Relaxed surfaces of CuNa7Mo4O16 (P2/m)

Miller indices refer to the conventional cell with roughly a = 6.4 Å, b = 6.4 Å, c = 9.0 Å, beta = 90.1°. A slab's termination, or an adsorbate's site, needn't be the most stable one. Unless it was free, the lattice is the bulk crystal's, which may come from another functional.

A (001) slab (4 Cu, 16 Mo, 28 Na and 64 O atoms), relaxed in r2SCAN:
112
Lattice="6.3756 0 0 0 12.7842 0 0 0 32.6633" pbc="T T F"
O 1.461 1.773 7.341
Na 2.404 6.392 7.346
O 1.461 11.012 7.341
Cu 1.464 0 7.409
O 1.375 4.542 7.37
O 1.375 8.242 7.37
Mo 1.452 3.17 8.428
Mo 1.452 9.614 8.428
O 2.964 3.219 9.392
O 2.964 9.565 9.392
O 6.36 3.16 9.455
O 6.36 9.625 9.455
Na 4.668 1.53 9.581
O 2.968 6.392 9.611
Na 4.668 11.255 9.581
O 0.066 0 9.741
O 2.924 0 9.735
Na 4.731 4.827 9.654
O 0.084 6.392 9.732
Na 4.731 7.957 9.654
Mo 1.545 6.392 10.704
Mo 1.496 0 10.779
O 1.544 4.945 11.727
O 1.544 7.839 11.727
O 1.501 1.461 11.788
Na 3.113 3.181 11.848
Na 6.301 3.185 11.828
Na 3.113 9.603 11.848
Na 6.301 9.599 11.828
O 1.501 11.323 11.788
O 4.714 1.437 12.001
O 4.726 4.954 12.004
O 4.726 7.83 12.004
O 4.714 11.347 12.001
Mo 4.688 0 13.04
Mo 4.701 6.392 13.042
O 3.202 0 13.998
O 3.212 6.392 13.995
Na 1.463 1.591 14.13
Na 1.473 4.799 14.111
Na 1.473 7.985 14.111
Na 1.463 11.193 14.13
O 6.082 0 14.166
O 3.226 3.197 14.224
O 6.123 3.199 14.168
O 6.1 6.392 14.16
O 3.226 9.588 14.224
O 6.123 9.585 14.168
Mo 4.696 3.198 15.216
Mo 4.696 9.587 15.216
O 4.731 1.726 16.222
O 4.732 4.675 16.213
O 4.732 8.109 16.213
O 4.731 11.059 16.222
Na 3.064 0 16.332
Cu 6.246 0 16.329
Na 3.058 6.392 16.332
Cu 6.252 6.392 16.334
O 1.391 4.666 16.441
O 1.391 8.118 16.441
O 1.391 1.717 16.45
O 1.391 11.067 16.45
Mo 1.427 3.194 17.447
Mo 1.427 9.59 17.447
O 2.897 3.195 18.439
O 2.897 9.589 18.439
O 0.022 0 18.504
O 6.374 3.193 18.495
Na 4.659 4.801 18.533
O 0.041 6.392 18.497
Na 4.659 7.983 18.533
O 6.374 9.591 18.495
Na 4.65 1.593 18.552
Na 4.65 11.191 18.552
O 2.91 0 18.669
O 2.92 6.392 18.665
Mo 1.421 0 19.621
Mo 1.435 6.392 19.624
O 1.396 1.438 20.659
O 1.408 4.955 20.662
O 1.408 7.829 20.662
O 1.396 11.346 20.659
Na 3.009 3.211 20.815
Na 6.197 3.207 20.836
Na 3.009 9.573 20.815
Na 6.197 9.577 20.836
O 4.578 1.447 20.936
O 4.621 4.931 20.875
O 4.621 7.853 20.875
O 4.578 11.338 20.936
Mo 4.626 6.392 21.885
Mo 4.577 0 21.959
O 6.038 0 22.932
O 3.198 6.392 22.928
O 6.056 6.392 22.922
Na 1.391 1.565 23.01
Na 1.391 11.219 23.01
O 3.154 0 23.053
Na 1.454 4.863 23.082
Na 1.454 7.922 23.082
O 6.138 3.233 23.208
O 6.138 9.552 23.208
O 3.159 3.173 23.272
O 3.159 9.611 23.272
Mo 4.671 3.222 24.235
Mo 4.671 9.562 24.235
Na 3.718 0 25.317
O 4.748 1.85 25.293
O 4.661 4.62 25.322
Cu 4.659 6.392 25.255
O 4.661 8.165 25.322
O 4.748 10.934 25.293

A (001) slab (2 Cu, 8 Mo, 14 Na and 32 O atoms), relaxed in r2SCAN with the first 30 atoms held:
56
Lattice="6.3756 0 0 0 6.3921 0 0 0 32.5149" pbc="T T F"
O 4.718 1.724 11.764
O 4.718 4.668 11.764
Na 3.061 0 11.871
Cu 6.249 0 11.871
O 1.405 1.724 11.978
O 1.405 4.668 11.978
Mo 1.432 3.196 12.98
O 0.027 0 14.008
O 2.896 3.196 13.983
O 6.367 3.196 14.013
Na 4.651 1.586 14.089
Na 4.651 4.806 14.089
O 2.914 0 14.212
Mo 1.413 0 15.148
O 1.37 1.437 16.183
O 1.37 4.955 16.183
Na 2.998 3.196 16.332
Na 6.186 3.196 16.332
O 4.626 1.437 16.48
O 4.626 4.955 16.48
Mo 4.583 0 17.515
O 3.082 0 18.451
Na 1.345 1.586 18.574
Na 1.345 4.806 18.574
O 5.968 0 18.655
O 3.099 3.196 18.68
O 6.004 3.196 18.65
Mo 4.564 3.196 19.683
O 4.591 1.724 20.685
O 4.591 4.668 20.685
Na 6.163 3.196 7.324
Na 3.327 3.196 7.429
O 4.762 1.436 7.503
O 4.762 4.957 7.503
Mo 4.692 0 8.532
O 3.148 0 9.421
O 6.083 0 9.67
Na 1.448 1.61 9.74
O 6.11 3.196 9.692
Na 1.448 4.782 9.74
O 3.213 3.196 9.754
Mo 4.685 3.196 10.766
Cu 6.146 0 20.808
O 1.225 1.677 20.818
O 1.225 4.715 20.818
Na 2.947 0 20.961
Mo 1.255 3.196 21.817
O 6.076 0 22.679
O 2.726 3.196 22.756
O 6.196 3.196 22.789
O 2.803 0 23.224
Na 4.472 1.644 23.265
Na 4.472 4.748 23.265
Mo 1.129 0 23.938
O 0.89 1.38 24.912
O 0.89 5.012 24.912
